Relaxed structures: Cs2NbBr2I4

In Cs2NbBr2I4, every Cs atom was replaced by K, Rb or Tl. Each began in the structure of Cs2NbBr2I4, and the atoms and the lattice relaxed within its symmetry.

Cs2NbBr2I4 (I4/mmm), relaxed in PBEsol (our DFT code):
{"group": "I4/mmm", "cell": {"a": 7.968, "c": 10.937}, "sites": [["Br", "4e", 0, 0, 0.2328], ["Cs", "4d", 0, 0.5, 0.25], ["I", "8h", 0.2475, 0.2475, 0], ["Nb", "2a", 0, 0, 0]]}

Cs2NbBr2I4 (I4/mmm), relaxed in vdW-DF3-opt2 (Quantum ESPRESSO):
{"group": "I4/mmm", "cell": {"a": 7.986, "c": 10.883}, "sites": [["Br", "4e", 0, 0, 0.2359], ["Cs", "4d", 0, 0.5, 0.25], ["I", "8h", 0.249, 0.249, 0], ["Nb", "2a", 0, 0, 0]]}

K2NbBr2I4 (I4/mmm), unstable to distortion according to a learned potential, relaxed in PBEsol (our DFT code):
{"group": "I4/mmm", "cell": {"a": 8.055, "c": 9.958}, "sites": [["Br", "4e", 0, 0, 0.252], ["I", "8h", 0.2454, 0.2454, 0], ["K", "4d", 0, 0.5, 0.25], ["Nb", "2a", 0, 0, 0]]}

K2NbBr2I4 (I4/mmm), unstable to distortion according to a learned potential, relaxed in vdW-DF3-opt2 (Quantum ESPRESSO):
{"group": "I4/mmm", "cell": {"a": 8.189, "c": 9.644}, "sites": [["Br", "4e", 0, 0, 0.2607], ["I", "8h", 0.2439, 0.2439, 0], ["K", "4d", 0, 0.5, 0.25], ["Nb", "2a", 0, 0, 0]]}

Rb2NbBr2I4 (I4/mmm), relaxed in PBEsol (our DFT code):
{"group": "I4/mmm", "cell": {"a": 7.993, "c": 10.423}, "sites": [["Br", "4e", 0, 0, 0.2425], ["I", "8h", 0.247, 0.247, 0], ["Nb", "2a", 0, 0, 0], ["Rb", "4d", 0, 0.5, 0.25]]}

Rb2NbBr2I4 (I4/mmm), relaxed in vdW-DF3-opt2 (Quantum ESPRESSO):
{"group": "I4/mmm", "cell": {"a": 8.042, "c": 10.305}, "sites": [["Br", "4e", 0, 0, 0.2467], ["I", "8h", 0.2477, 0.2477, 0], ["Nb", "2a", 0, 0, 0], ["Rb", "4d", 0, 0.5, 0.25]]}

Tl2NbBr2I4 (I4/mmm), unstable to distortion according to a learned potential, relaxed in PBEsol (our DFT code):
{"group": "I4/mmm", "cell": {"a": 8.275, "c": 8.874}, "sites": [["Br", "4e", 0, 0, 0.2794], ["I", "8h", 0.2382, 0.2382, 0], ["Nb", "2a", 0, 0, 0], ["Tl", "4d", 0, 0.5, 0.25]]}

Tl2NbBr2I4 (I4/mmm), unstable to distortion according to a learned potential, relaxed in vdW-DF3-opt2 (Quantum ESPRESSO):
{"group": "I4/mmm", "cell": {"a": 8.365, "c": 8.936}, "sites": [["Br", "4e", 0, 0, 0.2795], ["I", "8h", 0.2381, 0.2381, 0], ["Nb", "2a", 0, 0, 0], ["Tl", "4d", 0, 0.5, 0.25]]}

Tl2NbBr2I4 (I4/mmm), held on the lattice of Cs2NbBr2I4, relaxed in r2SCAN (our DFT code):
{"group": "I4/mmm", "cell": {"a": 8.229, "c": 11.088}, "sites": [["Br", "4e", 0, 0, 0.2295], ["I", "8h", 0.2429, 0.2429, 0], ["Nb", "2a", 0, 0, 0], ["Tl", "4d", 0, 0.5, 0.25]]}

Tl2NbBr2I4 (I4/mmm), held on the lattice of Cs2NbBr2I4, relaxed in PBEsol (our DFT code):
{"group": "I4/mmm", "cell": {"a": 7.968, "c": 10.938}, "sites": [["Br", "4e", 0, 0, 0.2319], ["I", "8h", 0.2472, 0.2472, 0], ["Nb", "2a", 0, 0, 0], ["Tl", "4d", 0, 0.5, 0.25]]}

Tl2NbBr2I4 (I4/mmm), held on the lattice of Cs2NbBr2I4, relaxed in vdW-DF3-opt2 (Quantum ESPRESSO):
{"group": "I4/mmm", "cell": {"a": 7.986, "c": 10.883}, "sites": [["Br", "4e", 0, 0, 0.235], ["I", "8h", 0.2488, 0.2488, 0], ["Nb", "2a", 0, 0, 0], ["Tl", "4d", 0, 0.5, 0.25]]}
